Relaxed crystal structures

Rb2Eu(CO3)2 (R-3m), relaxed in r2SCAN:
{"group": "R-3m", "cell": {"a": 5.602, "c": 19.149}, "sites": [["Rb", "6c", 0, 0, 0.2078], ["Eu", "3a", 0, 0, 0], ["C", "6c", 0, 0, 0.4127], ["O", "18h", 0.133, 0.867, 0.5872]]}

BaMg(CO3)2 (R-3c), no spin, relaxed in r2SCAN:
{"group": "R-3c", "cell": {"a": 5.025, "c": 33.483}, "sites": [["Ba", "6a", 0, 0, 0.25], ["Mg", "6b", 0, 0, 0], ["C", "12c", 0, 0, 0.1305], ["O", "36f", 0.1845, 0.8931, 0.1295]]}

BaCO3 (R3m), no spin, relaxed in r2SCAN:
{"group": "R3m", "cell": {"a": 5.357, "c": 9.039}, "sites": [["Ba", "3a", 0, 0, 0], ["C", "3a", 0, 0, 0.4414], ["O", "9b", 0.1389, 0.8611, 0.4386]]}

Ag2Sr(CO3)2 (R-3m), relaxed in r2SCAN:
{"group": "R-3m", "cell": {"a": 5.238, "c": 19.009}, "sites": [["Ag", "6c", 0, 0, 0.1979], ["Sr", "3a", 0, 0, 0], ["C", "6c", 0, 0, 0.4242], ["O", "18h", 0.1416, 0.8584, 0.5758]]}

RaCO3 (P63mc), relaxed in HSE06:
{"group": "P6_3mc", "cell": {"a": 5.404, "c": 6.57}, "sites": [["Ra", "2b", "1/3", "2/3", 0.5], ["C", "2a", 0, 0, 0.1741], ["O", "6c", 0.1371, 0.8629, 0.1719]]}

Sr2CO4 (P-3m1), relaxed in r2SCAN:
{"group": "P-3m1", "cell": {"a": 5.392, "c": 7.181}, "sites": [["Sr", "1a", 0, 0, 0], ["Sr", "1b", 0, 0, 0.5], ["Sr", "2d", "1/3", "2/3", 0.7927], ["C", "2d", "1/3", "2/3", 0.2864], ["O", "2d", "1/3", "2/3", 0.4749], ["O", "6i", 0.192, 0.808, 0.2149]]}

RaBa(CO3)2 (R3m), relaxed in r2SCAN:
{"group": "R3m", "cell": {"a": 5.408, "c": 18.546}, "sites": [["Ba", "3a", 0, 0, 0], ["Ra", "3a", 0, 0, 0.5006], ["C", "3a", 0, 0, 0.2252], ["C", "3a", 0, 0, 0.7192], ["O", "9b", 0.8624, 0.1376, 0.2237], ["O", "9b", 0.8624, 0.1376, 0.7181]]}
